Relaxed point defects in NbTeS3Rb3 (P1)

Each is one defect in a periodic cell, named by the atoms that it adds and removes. Nearby atoms may have rearranged, and its site needn't be the most stable one. Unless it was free, the lattice is the bulk crystal's, which may come from another functional.

Te in place of one Rb atom (Nb8Rb23S24Te9, charge +1), loosely relaxed in r2SCAN+rVV10:
64
Lattice="-9.7377 -0.1311 9.7899 -9.9439 0.1161 -9.7805 -9.5445 -11.3658 0.0031" pbc="T T T"
Te -19.575 -11.174 -8.529
S -16.454 -5.637 -7.254
Rb -14.036 -3.221 -6.886
Te -17.454 -10.699 -6.777
Rb -13.664 -7.759 -6.573
S -11.477 -1.649 -5.386
S -21.251 -9.134 -5.246
Nb -16.605 -5.561 -4.967
Nb -22.166 -11.168 -4.699
S -17.773 -3.688 -4.356
S -17.691 -7.407 -4.215
S -14.463 -5.535 -4.098
Rb -10.949 -5.78 -4.009
S -7.998 -3.993 -4.021
Te -7.891 0.006 -3.073
Rb -14.738 -8.889 -3.02
Rb -14.956 -2.365 -3.044
S -22.357 -11.282 -2.422
S -12.241 -11.297 -2.345
Rb -10.448 -2.418 -2.207
Rb -19.993 -8.901 -2.058
Rb -10.062 -8.732 -1.928
Rb -15.987 -5.792 -0.941
Rb -6.185 -5.553 -0.874
S -19.61 -5.793 -0.784
S -9.685 -5.571 -0.666
Nb -17.231 -11.354 -0.472
S -12.992 -3.781 -0.46
S -12.819 -7.558 -0.416
S -22.873 -7.646 -0.22
Nb -17.373 -0.172 0.023
Nb -21.669 -5.71 0.22
Nb -11.802 -5.61 0.215
Te -16.146 -9.142 0.358
Te -16.317 -2.468 0.374
Te -6.338 -2.041 0.388
Te -10.01 -0.07 0.684
Rb -13.354 -0.233 0.823
Rb -13.158 -11.081 0.862
Te -25.75 -9.344 1.097
Rb -18.951 -7.841 2.143
Rb -9.077 -3.437 2.228
Rb -9.202 -7.688 2.39
S -11.623 -5.566 2.503
S -21.324 -5.546 2.494
S -16.447 -5.594 2.571
Rb -18.901 -3.339 2.692
Rb -13.943 -7.904 2.94
Rb -13.867 -3.319 3.027
Rb -17.682 -11.154 3.803
S -14.33 -11.361 4.167
S -23.842 -11.348 4.18
S -11.057 -1.807 4.473
S -20.721 -9.354 4.633
Nb -16.502 -5.8 4.852
Nb -21.756 -11.329 5.159
S -17.419 -7.825 5.392
Rb -10.834 -5.819 5.718
S -14.341 -5.666 5.653
Rb -14.482 -8.843 6.776
Rb -14.794 -2.468 6.775
Te -17.232 -11.255 7.311
Rb -10.132 -2.647 7.724
S -12.829 -3.971 9.285

Te in place of one Rb atom (Nb8Rb23S24Te9, charge +3), loosely relaxed in r2SCAN+rVV10:
64
Lattice="-9.7377 -0.1311 9.7899 -9.9439 0.1161 -9.7805 -9.5445 -11.3658 0.0031" pbc="T T T"
Te -19.527 -11.266 -8.049
S -16.493 -5.7 -7.255
Rb -14.1 -3.218 -7.001
Rb -13.675 -7.757 -6.74
Te -18.257 -9.92 -5.538
S -20.592 -9.349 -5.088
S -11.64 -2.074 -5.056
Nb -16.646 -5.688 -4.996
Nb -12.399 -0.005 -4.627
S -17.797 -3.854 -4.351
S -17.772 -7.621 -4.171
Rb -10.908 -5.736 -4.092
S -14.542 -5.602 -4.13
S -7.866 -4.043 -3.895
Te -7.946 -0.411 -3.476
Rb -14.583 -8.9 -3.147
Rb -15.035 -2.388 -2.908
S -12.263 -11.281 -2.464
S -22.289 -11.271 -2.406
Rb -10.109 -8.72 -2.087
Rb -10.474 -2.605 -2.011
Rb -19.981 -8.731 -1.833
Rb -6.12 -5.639 -0.93
S -19.537 -5.583 -0.792
Rb -16.058 -5.558 -0.814
Nb -17.321 -11.299 -0.714
S -9.774 -5.594 -0.721
S -13.081 -3.864 -0.457
S -12.868 -7.658 -0.409
S -22.658 -7.559 -0.299
Te -16.231 -9.113 0.088
Te -6.422 -1.979 0.067
Nb -27.056 -11.337 0.171
Nb -11.882 -5.682 0.198
Nb -21.604 -5.587 0.2
Te -16.181 -2.112 0.648
Te -9.981 -0.092 0.601
Rb -13.062 -11.088 0.651
Rb -22.927 -11.165 0.924
Te -25.867 -9.146 0.872
Rb -9.254 -7.659 1.834
Rb -18.931 -7.746 2.124
Rb -9.107 -3.464 2.179
S -11.636 -5.65 2.487
S -21.324 -5.461 2.477
S -16.391 -5.587 2.605
Rb -18.808 -3.33 2.818
Rb -13.977 -7.937 2.876
Rb -13.81 -3.336 2.978
Rb -17.81 -11.06 3.899
S -23.875 -11.406 4.138
S -13.991 -11.204 4.104
S -11.048 -1.843 4.409
S -20.774 -9.369 4.464
Nb -16.453 -5.864 4.878
Nb -21.779 -11.353 5.047
S -17.458 -7.863 5.336
S -14.289 -5.886 5.668
Rb -10.918 -5.678 5.736
Rb -14.559 -2.597 6.588
Rb -14.693 -9.004 6.984
Te -17.407 -11.385 7.387
Rb -10.229 -2.587 7.737
S -12.901 -3.917 9.267

Te in place of one Rb atom (Nb8Rb23S24Te9, charge -1), loosely relaxed in r2SCAN+rVV10:
64
Lattice="-9.7377 -0.1311 9.7899 -9.9439 0.1161 -9.7805 -9.5445 -11.3658 0.0031" pbc="T T T"
Te -10.257 -0.001 -8.933
Rb -18.992 -7.841 -7.342
S -16.505 -5.542 -7.205
Rb -14.017 -3.207 -6.886
Te -18.055 -11.201 -6.835
Rb -13.923 -7.771 -6.724
S -11.534 -1.723 -5.308
S -21.261 -9.174 -5.208
Nb -16.626 -5.543 -4.92
Nb -22.178 -11.203 -4.653
S -17.816 -3.714 -4.259
S -17.675 -7.422 -4.191
S -14.472 -5.506 -4.075
S -8.007 -3.985 -4.076
Rb -10.981 -5.782 -3.99
Rb -14.745 -8.857 -3.026
Rb -15.015 -2.31 -2.957
Rb -5.111 -2.333 -3.039
Te -7.902 -0.006 -3
S -22.338 -11.277 -2.374
S -12.328 -11.28 -2.353
Rb -10.452 -2.432 -2.175
Rb -19.9 -8.879 -2.061
Rb -9.955 -8.782 -1.952
Rb -6.139 -5.537 -0.865
Rb -15.923 -5.59 -0.838
S -19.442 -5.598 -0.687
S -9.604 -5.618 -0.7
S -12.891 -3.927 -0.464
Nb -17.242 -11.338 -0.409
S -12.739 -7.658 -0.408
S -22.503 -7.654 -0.331
Nb -26.899 -11.321 0.147
Nb -21.539 -5.668 0.236
Nb -11.692 -5.727 0.234
Te -16.201 -9.062 0.364
Te -25.865 -8.93 0.403
Te -6.333 -2.044 0.411
Te -15.925 -2.11 0.507
Te -10.029 -0.129 0.743
Rb -13.247 -10.997 0.881
Rb -22.927 -10.95 0.908
Rb -18.983 -7.831 2.172
Rb -9.079 -3.443 2.28
S -11.497 -5.683 2.532
S -21.364 -5.574 2.534
Rb -18.859 -3.388 2.51
S -16.373 -5.605 2.57
Rb -13.9 -7.937 2.981
Rb -13.732 -3.347 2.992
Rb -17.749 -11.084 3.892
S -23.909 -11.405 4.218
S -14.352 -11.38 4.205
S -11.088 -1.772 4.465
S -20.891 -9.29 4.581
Nb -16.502 -5.809 4.841
Nb -21.831 -11.312 5.155
S -17.481 -7.822 5.321
S -14.359 -5.729 5.699
Rb -10.848 -5.902 5.791
Rb -14.676 -9 6.836
Te -7.846 -0.147 7.311
Rb -10.256 -2.645 7.678
S -12.845 -4.036 9.254

Te in place of one Rb atom (Nb8Rb23S24Te9, charge -3), loosely relaxed in r2SCAN+rVV10:
64
Lattice="-9.7377 -0.1311 9.7899 -9.9439 0.1161 -9.7805 -9.5445 -11.3658 0.0031" pbc="T T T"
Te -10.37 -0.012 -8.849
Rb -18.99 -7.965 -7.209
S -16.577 -5.463 -7.208
Rb -14.099 -7.727 -6.975
Rb -13.968 -3.149 -6.906
Te -16.714 -10.582 -6.729
S -11.532 -1.682 -5.216
S -21.292 -9.065 -5.113
Nb -16.603 -5.456 -4.926
Nb -22.167 -11.132 -4.64
S -14.417 -5.545 -4.165
S -17.642 -3.555 -4.24
S -17.75 -7.244 -4.099
Rb -10.975 -6.053 -4.035
S -8.06 -4.101 -3.953
Rb -14.859 -9.069 -3.342
Rb -5.144 -2.364 -3.007
Te -8.069 -0.118 -2.978
Rb -14.918 -2.329 -2.878
S -22.364 -11.227 -2.368
S -2.813 -0.007 -2.359
Rb -10.581 -2.5 -2.14
Rb -19.923 -8.816 -2.046
Rb -9.851 -8.909 -1.864
Rb -19.876 -2.416 -1.832
Rb -16.022 -5.651 -0.959
Rb -6.217 -5.401 -0.928
S -19.45 -5.647 -0.752
S -9.695 -5.604 -0.789
S -12.808 -7.711 -0.53
S -12.992 -3.994 -0.468
Nb -17.405 -11.365 -0.383
S -22.515 -7.619 -0.306
Te -26.232 -8.623 0.103
Te -16.302 -9.062 0.223
Nb -11.759 -5.799 0.162
Nb -21.519 -5.637 0.221
Te -16.3 -2.345 0.431
Nb -27.069 -11.289 0.504
Te -6.419 -2.013 0.465
Rb -13.3 -10.974 0.739
Rb -23.305 -10.982 0.79
Te -10.195 -0.119 0.802
Rb -19.028 -7.874 2.17
Rb -9.16 -3.481 2.248
S -11.521 -5.787 2.458
S -21.295 -5.496 2.515
S -16.498 -5.564 2.552
Rb -13.776 -3.46 2.838
Rb -13.967 -7.98 2.933
Rb -18.759 -2.965 2.897
Rb -17.697 -11.255 4.089
S -14.297 -11.331 4.142
S -14.068 -0.514 4.165
S -20.818 -9.468 4.549
S -10.832 -2.034 4.714
Nb -16.536 -5.837 4.81
S -17.428 -7.895 5.209
Nb -12.094 -0.173 5.198
S -14.363 -5.697 5.596
Rb -10.853 -5.542 5.778
Rb -14.573 -8.861 6.805
Te -17.026 -11.378 7.501
S -12.812 -4.006 9.206

Te in place of one Rb atom (Nb8Rb23S24Te9, charge +2, atomic moments summing to 0.6 μB), loosely relaxed in r2SCAN+rVV10:
64
Lattice="-9.7377 -0.1311 9.7899 -9.9439 0.1161 -9.7805 -9.5445 -11.3658 0.0031" pbc="T T T"
Te -19.617 -11.226 -8.285
S -16.477 -5.692 -7.277
Rb -14.045 -3.277 -6.945
Rb -13.672 -7.785 -6.732
Te -18.428 -9.893 -5.919
S -20.713 -9.321 -5.219
S -11.615 -2.015 -5.084
Nb -16.654 -5.735 -5.016
Nb -12.435 0.032 -4.639
S -17.754 -7.691 -4.308
S -17.814 -3.913 -4.33
S -14.547 -5.657 -4.127
Rb -10.953 -5.726 -4.084
S -7.902 -4.046 -3.915
Rb -14.696 -8.967 -3.075
Te -7.87 -0.243 -3.092
Rb -15.023 -2.407 -2.966
S -12.254 -11.293 -2.437
S -22.288 -11.234 -2.409
Rb -10.099 -8.734 -2.092
Rb -10.441 -2.504 -2.028
Rb -19.875 -8.818 -1.877
Rb -6.074 -5.589 -0.907
S -19.502 -5.631 -0.813
Rb -16.033 -5.621 -0.832
S -9.792 -5.508 -0.801
S -13.106 -3.811 -0.507
Nb -17.274 -11.347 -0.449
S -12.847 -7.602 -0.448
S -22.628 -7.596 -0.307
Nb -27.055 -11.371 0.071
Nb -11.887 -5.615 0.147
Nb -21.56 -5.627 0.19
Te -16.195 -9.102 0.287
Te -6.365 -2.042 0.351
Te -16.239 -2.17 0.604
Rb -13.126 -11.072 0.674
Te -10.031 -0.108 0.728
Rb -22.959 -11.224 0.901
Te -25.89 -9.211 0.904
Rb -9.241 -7.545 1.669
Rb -18.937 -7.77 2.161
Rb -9.104 -3.462 2.243
S -11.639 -5.588 2.438
S -21.278 -5.488 2.47
S -16.4 -5.571 2.611
Rb -18.808 -3.257 2.849
Rb -13.91 -7.91 2.904
Rb -13.834 -3.312 3.012
Rb -17.716 -11.049 3.829
S -14.061 -11.23 4.142
S -14.318 -0.063 4.155
S -11.039 -1.847 4.437
S -20.768 -9.374 4.492
Nb -16.457 -5.85 4.881
Nb -21.769 -11.362 5.071
S -17.432 -7.866 5.338
S -14.29 -5.829 5.679
Rb -10.886 -5.787 5.709
Rb -14.689 -2.534 6.719
Rb -14.674 -8.967 6.989
Te -17.363 -11.391 7.292
Rb -10.208 -2.621 7.691
S -12.845 -3.951 9.263

Te in place of one Rb atom (Nb8Rb23S24Te9, charge -2, atomic moments summing to 0.6 μB), loosely relaxed in r2SCAN+rVV10:
64
Lattice="-9.7377 -0.1311 9.7899 -9.9439 0.1161 -9.7805 -9.5445 -11.3658 0.0031" pbc="T T T"
Te -10.36 -0.047 -8.767
S -16.559 -5.567 -7.253
Rb -19.087 -7.952 -7.215
Rb -13.922 -7.676 -6.921
Rb -13.989 -3.155 -6.907
Te -16.563 -10.323 -6.84
S -11.54 -1.701 -5.213
S -21.318 -9.079 -5.103
Nb -16.598 -5.486 -4.965
Nb -22.178 -11.157 -4.63
S -17.637 -3.561 -4.332
S -14.423 -5.543 -4.182
S -17.74 -7.251 -4.097
Rb -10.954 -6.009 -4.028
S -8.044 -4.09 -3.937
Rb -14.832 -9.043 -3.293
Rb -5.141 -2.377 -2.968
Te -8.048 -0.1 -2.992
Rb -14.93 -2.337 -2.89
S -22.368 -11.249 -2.359
S -2.791 -0.021 -2.347
Rb -10.558 -2.497 -2.129
Rb -19.919 -8.822 -2.041
Rb -9.981 -8.947 -1.873
Rb -16.005 -5.677 -0.966
Rb -6.234 -5.403 -0.927
S -19.453 -5.632 -0.773
S -9.706 -5.643 -0.775
S -12.839 -7.703 -0.506
S -13 -3.978 -0.47
Nb -7.847 -0.001 -0.399
S -22.521 -7.625 -0.284
Te -26.306 -8.769 -0.003
Te -16.3 -9.074 0.248
Nb -11.779 -5.79 0.17
Nb -21.515 -5.629 0.206
Te -16.353 -2.364 0.44
Nb -27.086 -11.345 0.54
Te -6.416 -2.016 0.465
Rb -23.25 -11.025 0.788
Rb -13.306 -10.979 0.76
Te -10.172 -0.122 0.799
Rb -19.028 -7.878 2.185
Rb -9.146 -3.502 2.231
S -11.548 -5.774 2.463
S -21.275 -5.466 2.497
S -16.506 -5.572 2.567
Rb -13.799 -3.46 2.837
Rb -13.986 -7.977 2.926
Rb -18.814 -3.071 2.892
Rb -17.708 -11.234 4.078
S -14.316 -11.357 4.172
S -14.137 -0.541 4.216
S -20.9 -9.45 4.551
S -10.835 -1.993 4.684
Nb -16.528 -5.831 4.828
Nb -12.137 -0.173 5.196
S -17.409 -7.887 5.27
S -14.351 -5.672 5.593
Rb -10.84 -5.523 5.767
Rb -14.435 -8.792 6.771
Te -16.975 -11.246 7.531
Rb -9.918 -2.498 7.919
S -12.81 -4.005 9.191

Te in place of one Nb atom (Nb7Rb24S24Te9, charge +1), loosely relaxed in r2SCAN+rVV10:
64
Lattice="-9.7377 -0.1311 9.7899 -9.9439 0.1161 -9.7805 -9.5445 -11.3658 0.0031" pbc="T T T"
Te -10.357 -0.1 -9.015
S -16.403 -5.392 -7.304
Rb -13.822 -3.058 -6.882
Rb -14.109 -7.782 -6.838
Rb -17.771 -10.953 -6.118
S -20.729 -9.239 -5.184
S -11.011 -1.738 -5.227
Nb -16.57 -5.545 -5.019
Nb -21.712 -11.232 -4.632
S -17.504 -7.565 -4.501
S -7.895 -3.991 -4.336
S -17.873 -3.858 -4.201
S -14.456 -5.425 -4.125
Rb -11.027 -5.496 -3.966
Te -17.029 -11.255 -2.85
Rb -14.628 -8.591 -2.874
Rb -14.862 -2.281 -2.926
S -2.95 -0.081 -2.587
S -21.969 -11.284 -2.357
Rb -19.68 -8.779 -1.947
Rb -9.997 -8.804 -1.945
Rb -10.112 -2.417 -1.946
Rb -6.176 -5.692 -0.936
Rb -16.073 -5.474 -0.926
S -19.557 -5.575 -0.681
S -9.637 -5.596 -0.648
S -12.93 -3.871 -0.554
S -22.583 -7.714 -0.389
S -12.74 -7.643 -0.313
Te -17.519 -11.26 -0.198
Nb -17.701 -0.061 -0.238
Nb -21.667 -5.704 0.206
Nb -11.754 -5.651 0.227
Te -26.181 -9.129 0.424
Rb -23.15 -10.989 0.628
Rb -13.388 -10.958 0.566
Te -16.256 -2.065 0.597
Te -6.493 -2.054 0.587
Te -16.433 -8.881 0.705
Te -10.514 -0.403 2.029
Rb -9.149 -7.742 2.191
Rb -18.93 -3.603 2.313
S -16.334 -5.941 2.438
Rb -9.067 -3.601 2.423
Rb -19.29 -7.961 2.514
S -21.507 -5.622 2.497
S -11.596 -5.562 2.529
Rb -13.867 -3.317 2.909
Rb -13.602 -8.053 3.026
Rb -17.018 -11 3.675
S -24.048 -11.332 4.039
S -13.846 -11.371 4.161
S -10.978 -1.426 4.231
Nb -16.446 -5.935 4.736
S -21.355 -8.915 4.922
Nb -22.011 -11.09 5.017
S -17.465 -7.858 5.43
S -14.308 -5.828 5.601
Rb -10.775 -6.065 5.76
Rb -14.884 -2.673 6.801
Rb -14.56 -9.095 6.862
Te -7.847 -0.25 6.975
Rb -10.393 -2.666 7.607
S -12.989 -4.058 9.269

Te in place of one Nb atom (Nb7Rb24S24Te9, charge +3), relaxed in r2SCAN+rVV10:
64
Lattice="-9.7377 -0.1311 9.7899 -9.9439 0.1161 -9.7805 -9.5445 -11.3658 0.0031" pbc="T T T"
Te -10.276 -0.114 -8.929
S -16.414 -5.528 -7.268
Rb -14.108 -7.815 -6.783
Rb -14.001 -3.058 -6.356
Rb -17.753 -10.958 -5.956
S -11.101 -1.69 -5.185
S -20.74 -9.233 -5.135
Nb -16.613 -5.616 -4.982
Nb -21.816 -11.182 -4.616
S -7.933 -3.944 -4.486
S -17.567 -7.604 -4.372
S -17.872 -3.85 -4.275
S -14.503 -5.511 -4.054
Rb -11.027 -5.518 -3.939
Rb -14.688 -8.72 -2.89
Rb -14.927 -2.315 -2.832
Te -7.866 0 -2.473
S -22.099 -11.233 -2.348
Rb -10.384 -2.428 -1.956
Rb -10.032 -8.841 -1.881
Rb -19.823 -8.758 -1.846
Rb -6.361 -5.911 -1.097
Rb -16.053 -5.527 -0.934
S -9.683 -5.555 -0.723
S -19.772 -5.525 -0.616
S -12.981 -3.822 -0.449
S -22.716 -7.643 -0.295
S -12.798 -7.591 -0.286
Nb -17.643 -0.099 -0.173
Te -7.197 -0.154 0.09
Nb -21.878 -5.612 0.226
Nb -11.76 -5.614 0.243
Te -5.382 -2.624 0.205
Te -26.101 -9.209 0.546
Te -16.319 -2.193 0.623
Rb -23.16 -11.232 0.665
Rb -13.122 -10.807 0.7
Te -16.313 -8.894 0.855
Te -10.283 -0.17 1.581
Rb -9.144 -7.8 2.199
Rb -8.844 -3.507 2.162
Rb -19.056 -3.545 2.309
Rb -19.37 -7.783 2.405
S -16.409 -6.106 2.367
S -21.715 -5.476 2.478
S -11.457 -5.489 2.521
Rb -13.888 -3.421 2.86
Rb -13.521 -7.974 3.091
S -10.808 -1.206 3.748
Rb -17.21 -10.674 3.865
S -23.971 -11.298 4.019
S -13.954 -11.284 4.16
Nb -16.519 -5.937 4.681
Nb -21.89 -11.079 4.908
S -21.281 -8.909 4.871
S -17.594 -7.756 5.535
S -14.388 -5.808 5.55
Rb -10.746 -6.062 5.7
Rb -14.972 -2.515 6.397
Rb -14.621 -9.082 6.881
Te -7.803 -0.223 7.041
S -12.498 -0.313 7.07
Rb -10.234 -2.669 7.64
S -13.171 -3.936 8.959

Te in place of one Nb atom (Nb7Rb24S24Te9, charge -3), relaxed in r2SCAN+rVV10:
64
Lattice="-9.7377 -0.1311 9.7899 -9.9439 0.1161 -9.7805 -9.5445 -11.3658 0.0031" pbc="T T T"
Te -19.795 -11.115 -9.077
S -16.508 -5.54 -7.276
Rb -13.988 -7.895 -6.794
Rb -14.055 -3.193 -6.739
Rb -17.76 -11.264 -6.089
S -11.223 -1.706 -5.433
S -21.03 -9.235 -5.167
Nb -16.61 -5.689 -5.007
Nb -21.99 -11.277 -4.707
S -17.587 -7.713 -4.556
Rb -10.773 -5.732 -4.347
S -17.811 -3.889 -4.316
S -14.49 -5.61 -4.067
S -7.789 -3.827 -3.96
Rb -20.601 -5.863 -3.811
Rb -14.825 -8.777 -2.855
Rb -15.036 -2.49 -2.836
Rb -24.323 -8.849 -2.748
Rb -4.854 -2.362 -2.723
Te -7.74 -0.064 -2.747
S -12.679 -0.103 -2.455
S -12.398 -11.079 -2.426
Rb -10.365 -2.49 -2.141
Rb -19.753 -8.832 -2.011
Rb -10.047 -8.757 -2.007
S -18.971 -5.65 -1.047
Rb -6.379 -5.57 -0.858
Rb -15.878 -5.642 -0.657
S -9.73 -5.576 -0.705
S -12.826 -7.561 -0.303
S -12.971 -3.768 -0.343
Nb -27.119 -11.292 -0.227
Nb -7.721 -0.053 -0.162
S -22.386 -8.286 -0.095
S -2.962 -2.968 -0.027
Te -22.506 -5.653 0.189
Nb -11.795 -5.617 0.286
Te -26.001 -9.063 0.485
Te -16.178 -9.168 0.648
Te -6.452 -2.169 0.595
Te -16.369 -2.048 0.731
Rb -23.071 -11.264 0.802
Rb -13.239 -11.275 0.827
Te -10.122 -0.183 0.815
Rb -19.458 -7.669 1.452
Rb -19.571 -3.572 1.452
Rb -9.175 -7.855 2.235
S -21.701 -5.653 2.502
Rb -9.145 -3.38 2.474
S -11.553 -5.598 2.577
S -16.397 -5.706 2.741
Rb -13.781 -7.971 3.086
Rb -13.886 -3.306 3.067
Rb -17.732 -10.466 3.759
S -14.161 -11.394 4.171
S -23.996 -11.306 4.181
S -20.846 -9.257 4.507
S -11.227 -1.764 4.534
Nb -16.383 -5.744 5.011
Nb -21.893 -11.22 5.106
S -17.355 -7.671 5.769
S -14.2 -5.676 5.793
Te -7.667 -0.141 6.966
Rb -10.192 -2.696 7.678

Te in place of one Nb atom (Nb7Rb24S24Te9, charge +2, atomic moments summing to 0.6 μB), loosely relaxed in r2SCAN+rVV10:
64
Lattice="-9.7377 -0.1311 9.7899 -9.9439 0.1161 -9.7805 -9.5445 -11.3658 0.0031" pbc="T T T"
Te -10.3 -0.083 -8.95
S -16.41 -5.529 -7.238
Rb -14.108 -7.797 -6.772
Rb -13.986 -3.071 -6.536
Rb -17.79 -10.955 -6
S -11.11 -1.703 -5.193
S -20.766 -9.226 -5.132
Nb -16.608 -5.614 -4.96
Nb -21.817 -11.192 -4.617
S -17.563 -7.602 -4.357
S -17.884 -3.861 -4.242
S -14.49 -5.498 -4.056
Rb -11.033 -5.531 -3.959
Rb -14.682 -8.737 -2.863
Rb -14.905 -2.319 -2.863
Te -17.289 -11.322 -2.637
S -22.102 -11.247 -2.349
Rb -10.041 -8.862 -1.904
Rb -10.286 -2.376 -1.942
Rb -19.762 -8.805 -1.815
Rb -6.291 -5.827 -1.04
Rb -16.032 -5.542 -0.925
S -9.639 -5.554 -0.72
S -19.727 -5.535 -0.636
S -12.949 -3.828 -0.46
S -22.655 -7.702 -0.272
S -12.76 -7.571 -0.331
Nb -17.646 -0.085 -0.172
Te -7.406 -0.112 0.007
Te -5.518 -2.405 0.134
Nb -21.832 -5.652 0.234
Nb -11.722 -5.611 0.234
Te -26.087 -9.195 0.526
Te -16.268 -2.136 0.646
Rb -23.089 -11.164 0.73
Rb -13.215 -10.775 0.659
Te -16.414 -8.848 0.854
Te -10.188 -0.303 1.652
Rb -9.122 -7.792 2.215
Rb -8.804 -3.511 2.208
Rb -19.027 -3.563 2.278
Rb -19.406 -7.841 2.394
S -16.419 -6.123 2.36
S -21.655 -5.505 2.495
S -11.444 -5.506 2.521
Rb -13.866 -3.413 2.885
Rb -13.522 -7.975 3.046
S -11.004 -1.313 3.819
Rb -17.162 -10.66 3.866
S -24.049 -11.273 4.064
S -13.944 -11.295 4.145
Nb -16.52 -5.948 4.679
Nb -21.959 -11.095 4.944
S -21.283 -8.938 4.858
S -17.672 -4.083 5.282
S -17.596 -7.75 5.549
S -14.384 -5.824 5.534
Rb -10.749 -6.054 5.738
Rb -14.939 -2.545 6.394
Rb -14.601 -9.058 6.896
Te -7.817 -0.254 7.041
S -12.58 -0.271 7.126
Rb -10.341 -2.66 7.634
S -13.177 -4.02 9.102

Rb in place of one S atom (Nb8Rb25S23Te8, charge +1), loosely relaxed in r2SCAN+rVV10:
64
Lattice="-9.7377 -0.1311 9.7899 -9.9439 0.1161 -9.7805 -9.5445 -11.3658 0.0031" pbc="T T T"
Te -10.112 -0.121 -8.714
S -16.599 -5.735 -7.189
Rb -14.282 -3.36 -6.893
Rb -13.763 -7.816 -6.763
Rb -17.05 -10.54 -6.15
Rb -10.465 -1.6 -5.32
S -21.496 -8.771 -4.923
Nb -16.653 -5.798 -4.907
Nb -22.557 -10.742 -4.502
S -8.258 -3.808 -4.405
S -17.651 -7.746 -4.253
S -14.48 -5.712 -4.12
S -17.82 -4.008 -4.118
Rb -10.968 -5.975 -3.894
Rb -5.193 -2.225 -3.035
Rb -14.684 -8.94 -2.915
Rb -14.985 -2.507 -2.939
Te -8.081 -0.047 -2.875
S -12.376 -0.49 -2.623
S -12.353 -11.3 -2.453
Rb -19.953 -8.812 -1.957
Rb -9.966 -8.94 -1.871
Rb -10.077 -2.751 -1.603
Rb -15.941 -5.676 -0.898
Rb -6.149 -5.561 -0.761
S -19.544 -5.558 -0.674
S -9.605 -5.827 -0.57
S -12.914 -4.084 -0.587
Nb -17.371 -11.341 -0.283
S -12.74 -7.82 -0.292
S -22.644 -7.528 -0.26
Nb -27.045 -11.357 -0.121
Nb -11.747 -5.841 0.264
Nb -21.632 -5.554 0.28
Rb -22.998 -10.879 0.393
Te -16.218 -9.12 0.432
Te -6.509 -2.108 0.418
Te -26.103 -9.004 0.531
Te -15.979 -1.974 0.587
Rb -13.201 -11.19 0.744
Te -10.128 -0.069 0.908
Rb -18.711 -3.638 1.898
Rb -19.039 -7.778 2.159
Rb -9.376 -8.015 2.411
S -11.607 -5.655 2.549
S -16.309 -5.615 2.483
Rb -9.072 -3.537 2.474
S -21.383 -5.39 2.582
Rb -13.675 -3.248 2.926
Rb -14.003 -7.902 2.967
Rb -17.557 -10.937 3.746
S -4.707 -0.333 3.92
S -23.733 -11.372 4.001
S -10.943 -1.78 4.509
S -20.727 -9.294 4.619
Nb -16.608 -5.659 4.744
Nb -21.709 -11.31 5.087
S -17.541 -7.659 5.316
S -14.535 -5.479 5.719
Rb -11.007 -5.732 5.844
Rb -14.824 -8.614 6.998
Te -7.65 -0.154 7.089
Rb -10.255 -2.538 7.708
S -12.9 -3.905 9.296

Rb in place of one S atom (Nb8Rb25S23Te8, charge +3), relaxed in r2SCAN+rVV10:
64
Lattice="-9.7377 -0.1311 9.7899 -9.9439 0.1161 -9.7805 -9.5445 -11.3658 0.0031" pbc="T T T"
Te -10.419 -0.095 -7.787
S -16.526 -5.666 -7.2
Rb -14.254 -3.292 -7.041
Rb -13.835 -7.808 -6.712
Rb -17.098 -10.251 -5.909
Nb -21.585 -10.751 -5.457
Rb -11.179 -3.022 -5.188
S -21.398 -8.575 -5.006
Nb -16.531 -5.528 -4.914
S -8.235 -3.994 -4.285
S -14.337 -5.43 -4.167
S -17.661 -3.663 -4.249
S -17.592 -7.393 -4.122
Rb -10.883 -6.262 -3.829
S -11.722 -0.401 -3.483
Rb -5.229 -2.315 -3.038
Rb -14.709 -8.869 -2.925
Rb -14.864 -2.228 -2.853
Te -7.959 -0.015 -2.811
S -12.379 -11.314 -2.462
Rb -19.881 -8.793 -1.98
Rb -10.079 -8.925 -1.81
Rb -9.94 -2.716 -1.609
Rb -15.921 -5.618 -0.91
Rb -6.226 -5.615 -0.874
S -19.643 -5.615 -0.747
S -9.647 -5.806 -0.571
S -12.897 -3.852 -0.572
S -12.854 -7.63 -0.412
S -22.72 -7.701 -0.338
Nb -17.354 -11.295 -0.236
Nb -21.725 -5.712 0.205
Nb -11.801 -5.703 0.213
Nb -27.39 -11.359 0.253
Te -16.264 -9.049 0.446
Rb -13.296 -11.059 0.509
Te -26.234 -9.077 0.537
Te -6.505 -2.064 0.479
Rb -23.036 -10.874 0.757
Te -16.143 -1.802 0.864
Te -10.155 -0.033 0.877
Rb -18.781 -3.757 1.916
Rb -19.046 -7.84 2.196
Rb -9.263 -7.707 2.419
Rb -9.127 -3.49 2.383
S -21.452 -5.56 2.508
S -16.347 -5.647 2.516
S -11.671 -5.608 2.498
Rb -13.995 -7.864 2.878
Rb -13.774 -3.294 3.014
S -13.798 -11.309 3.816
Rb -17.682 -11.141 3.941
S -23.815 -11.373 4.045
S -11.038 -1.871 4.525
S -20.725 -9.391 4.595
Nb -16.569 -5.803 4.785
Nb -21.767 -11.367 5.076
S -17.414 -7.856 5.345
S -14.468 -5.62 5.691
Rb -10.841 -5.544 5.729
Rb -14.526 -8.932 6.729
Te -7.978 -0.293 7.471
Rb -10.5 -2.649 7.736
S -13.02 -4.062 9.283
